Relaxed structures: amorphous In38Ga35Sn27 oxide

A learned potential made each cell by melting and quenching, and DFT then relaxed it at 0 K.

A cell of the glass, with its volume free (Ga13In15O62Sn10), relaxed in r2SCAN+rVV10:
100
Lattice="10.8399 0 0 0 10.8399 0 0 0 10.8399" pbc="T T T"
O 10.703 3.471 0.051
O 6.795 5.612 0.17
O 10.241 10.552 0.16
Ga 2.346 8.348 0.255
O 5.151 2.711 0.573
Sn 7.059 9.715 0.564
O 3.937 5.713 0.797
O 8.212 3.567 0.863
O 0.794 7.5 0.866
O 7.987 0.704 0.968
In 3.398 3.688 1.293
O 8.714 8.615 1.292
O 3.779 8.702 1.279
In 5.256 7.098 1.518
O 1.454 10.409 1.565
O 1.717 2.396 1.848
Ga 7.846 5.192 1.83
Ga 0.185 3.461 1.873
In 10.068 10.192 2.208
O 6.174 9.415 2.275
In 7.737 2.254 2.407
O 9.486 6.028 2.458
O 1.215 4.858 2.613
Ga 0.513 6.633 2.551
O 6.942 6.66 2.659
O 4.048 0.73 2.753
Sn 2.056 0.759 3.031
O 9.808 2.537 2.95
Sn 4.352 9.53 3.063
O 7.04 4.108 3.187
Sn 8.52 7.744 3.231
O 10.608 8.302 3.26
O 3.732 3.807 3.37
O 4.364 7.472 3.463
O 8.559 9.683 3.724
O 0.179 0.286 3.829
O 6.673 1.33 3.833
O 2.58 9.827 4.13
In 4.893 2.261 4.162
O 1.639 7.022 4.232
Ga 2.018 4.04 4.261
Ga 1.046 8.809 4.547
O 1.856 2.121 4.601
Sn 10.472 1.982 4.832
O 5.432 9.574 4.839
O 0.212 3.928 5.04
In 6.97 5.077 5.007
Sn 3.496 6.721 5.032
In 7.303 10.598 4.997
O 8.166 6.888 5.082
O 3.985 1.125 5.666
O 2.864 4.933 5.713
O 8.864 1.135 5.774
O 5.794 3.386 5.82
O 5.328 6.188 5.876
O 0.54 9.37 6.186
O 8.374 4.078 6.274
Sn 4.391 10.092 6.422
Ga 2.315 1.363 6.473
O 3.336 8.098 6.51
O 0.433 1.309 6.628
In 10.253 4.936 6.594
O 8.357 9.364 6.743
Ga 8.63 7.499 6.784
O 6.283 0.437 6.872
In 7.399 2.415 7.149
In 4.315 4.006 7.139
O 10.268 6.858 7.123
Sn 10.073 10.601 7.212
Ga 5.439 7.06 7.51
O 2.829 10.646 7.507
O 2.653 2.808 7.622
O 5.478 8.905 7.746
O 7.264 6.827 7.976
In 1.794 8.743 7.962
Sn 7.077 10.057 8.288
O 8.552 0.676 8.381
O 0.126 4.304 8.441
O 4.648 5.648 8.478
O 5.618 2.785 8.565
O 10.664 9.243 8.593
O 8.37 3.309 9.129
Sn 1.414 2.95 9.234
O 0.269 1.325 9.274
O 2.454 7.279 9.462
O 8.113 8.979 9.638
Ga 9.66 4.597 9.768
In 4.565 1.38 9.862
Ga 3.404 5.816 9.864
Ga 7.436 7.009 9.869
O 2.126 9.684 9.876
O 6.069 10.822 9.901
O 9.235 6.373 10.051
In 9.221 1.526 10.239
O 2.619 4.192 10.156
O 2.612 1.561 10.289
In 6.566 3.727 10.253
In 10.106 8.363 10.407
Ga 1.246 0.238 10.616
O 6.08 8.038 10.664

A cell of the glass, with its volume free (Ga13In15O64Sn11), relaxed in r2SCAN+rVV10:
103
Lattice="10.882 0 0 0 10.882 0 0 0 10.882" pbc="T T T"
O 10.342 0.39 0.091
O 5.669 5.704 0.163
O 3.688 7.982 0.275
O 4.112 2.135 0.533
O 7.832 3.597 0.484
Ga 7.91 5.798 0.552
O 2.255 0.161 0.758
O 7.681 0.343 0.762
Ga 2.853 3.525 0.784
In 5.86 3.525 1.099
O 9.765 5.653 1.126
In 9.113 9.552 1.215
Sn 0.73 1.494 1.332
Sn 4.004 6.293 1.301
O 5.286 10.584 1.341
O 7.924 7.701 1.351
In 1.985 8.843 1.422
Ga 3.815 0.683 1.72
O 9.832 2.366 1.72
O 4.079 4.389 2.103
O 2.111 6.621 2.117
O 1.737 3.091 2.193
O 10.861 8.952 2.221
O 7.21 5.264 2.263
In 9.098 4.225 2.551
Sn 6.686 0.259 2.693
O 6.095 2.188 2.698
O 4.962 7.222 2.787
Sn 6.967 7.168 3.025
O 8.702 10.798 2.99
O 0.603 0.682 3.209
O 2.892 9.507 3.191
O 3.5 1.25 3.391
Ga 1.112 6.003 3.545
O 6.707 9.155 3.464
In 3.121 3.266 3.837
O 10.696 4.717 3.783
Sn 9.691 1.368 3.991
O 8.367 2.893 3.996
Ga 10.836 9.075 4.056
Ga 2.354 0.144 4.397
O 0.372 7.323 4.539
In 4.196 8.358 4.467
O 6.304 0.44 4.71
O 7.578 6.438 4.745
O 2.069 4.875 4.938
O 9.181 8.724 4.867
In 6.561 2.533 4.974
O 4.633 3.34 5.312
O 4.797 6.207 5.308
Sn 7.536 9.743 5.314
O 0.927 10.105 5.335
O 10.663 2.381 5.377
O 8.875 0.413 5.577
O 2.324 1.734 5.644
Ga 0.124 4.17 5.587
O 3.531 10.151 5.749
O 2.631 7.584 5.752
O 5.854 8.582 5.895
Ga 3.207 5.877 6.111
In 9.925 7.301 6.218
Sn 6.434 6.564 6.388
O 9.798 5.266 6.503
Ga 3.756 2.331 6.622
O 7.651 2.528 6.934
Sn 2.038 9.142 6.879
In 0.65 1.456 7.034
O 8.078 7.452 7.197
In 5.084 10.215 7.235
O 5.217 1.439 7.25
Ga 8.377 0.844 7.381
O 0.761 3.576 7.358
O 7.248 10.203 7.35
O 6.319 4.86 7.505
O 0.303 8.397 7.597
O 3.287 5.334 7.88
O 10.008 0.449 8.061
O 3.634 8.828 8.077
O 1.737 10.873 8.232
Ga 6.368 2.558 8.276
O 3.078 2.686 8.317
In 9.416 4.637 8.43
O 5.56 7.162 8.601
Sn 1.838 4.225 8.919
Sn 5.052 5.277 9.067
In 7.651 7.994 9.093
In 0.019 9.867 9.248
O 9.651 2.84 9.26
O 0.35 5.497 9.256
O 7.284 1.24 9.353
O 4.616 10.741 9.481
O 5.538 3.435 9.633
Ga 4.565 8.559 9.649
In 2.975 1.086 9.669
O 8.394 6.069 9.659
O 9.337 8.708 10.121
O 6.329 9.062 10.165
O 1.552 2.64 10.466
O 3.11 4.971 10.479
O 1.066 8.48 10.486
Ga 6.22 10.877 10.459
In 10.631 6.907 10.637
Sn 8.796 1.913 10.751

A cell of the glass, with its volume free (Ga14In14O62Sn10), relaxed in r2SCAN+rVV10:
100
Lattice="10.7429 0 0 0 10.7429 0 0 0 10.7429" pbc="T T T"
O 8.031 5.126 0.047
O 0.154 4.939 0.066
O 6.644 10.109 0.228
O 3.184 3.256 0.363
Ga 2.607 9.088 0.603
Ga 5.507 8.653 0.697
O 8.957 2.527 0.839
O 1.637 10.677 0.911
Ga 9.402 4.287 0.975
O 3.26 5.884 0.981
O 1.319 7.866 1.275
Sn 4.565 4.383 1.389
Sn 7.56 6.518 1.438
O 8.777 8.117 1.422
In 1.598 2.677 1.52
O 4.157 9.606 1.74
O 5.732 2.77 1.921
Sn 4.971 0.887 2.095
Ga 8.61 1.229 2.056
O 6.132 5.442 2.273
O 9.149 5.438 2.386
Ga 0.563 10.564 2.422
O 6.191 8.216 2.525
O 9.49 10.406 2.598
O 6.952 0.446 2.737
O 0.314 1.667 2.736
In 1.924 6.406 2.655
O 3.166 1.587 2.843
O 1.388 4.355 2.853
In 8.009 9.159 3.269
O 4.036 4.269 3.359
O 8.611 2.275 3.597
Ga 4.661 8.725 3.569
O 1.77 9.803 3.624
O 3.393 7.366 3.849
In 6.156 4.12 3.915
O 4.713 10.548 4.077
Ga 9.606 5.792 4.172
O 0.446 6.986 4.232
Ga 2.518 3.766 4.253
O 8.452 7.407 4.268
Sn 10.392 2.14 4.627
Sn 2.951 0.612 4.681
Ga 7.442 1.264 4.697
O 7.967 4.922 4.91
O 6.109 2.428 5.031
O 10.609 0.085 5.128
O 1.633 2.27 5.081
O 10.436 4.203 5.152
Sn 0.898 8.869 5.251
O 7.674 10.224 5.275
O 5.362 5.433 5.443
O 5.28 8.202 5.406
In 6.966 6.686 5.52
O 2.647 4.964 5.668
Sn 3.829 6.628 5.758
O 3.802 1.957 6.002
O 8.854 1.92 6.066
O 2.417 10.043 6.166
O 2.015 7.517 6.422
In 8.762 3.959 6.684
O 10.257 8.751 6.738
Ga 5.477 2.573 6.836
In 1.036 5.549 6.79
In 6.283 9.518 6.771
In 9.298 10.652 6.79
O 9.786 5.863 7.154
O 7.436 7.72 7.215
O 6.179 0.922 7.313
Ga 2.567 2.422 7.3
O 6.753 3.915 7.382
Ga 9.201 7.523 7.614
O 1.231 3.631 7.731
O 4.168 6.967 7.808
In 3.04 8.94 7.908
O 10.357 0.917 8.199
O 4.195 3.079 8.261
O 4.932 9.635 8.363
O 2.519 1.071 8.644
O 7.825 10.064 8.55
O 9.265 3.591 8.77
O 1.829 6.02 8.983
Sn 6.028 0.35 9.274
Ga 0.337 3.759 9.336
In 6.927 4.115 9.396
O 9.567 7.762 9.415
O 1.687 8.995 9.508
In 8.991 1.632 9.613
In 0.834 0.209 9.689
Sn 3.733 6.232 9.671
O 6.962 2.048 9.766
Ga 3.606 2.118 9.755
O 5.19 4.961 10.206
In 0.537 7.017 10.29
O 0.662 2.285 10.406
O 3.989 8.105 10.443
Sn 8.328 9.054 10.372
O 6.758 7.538 10.578
O 4.573 0.855 10.685
O 9.561 10.621 10.684
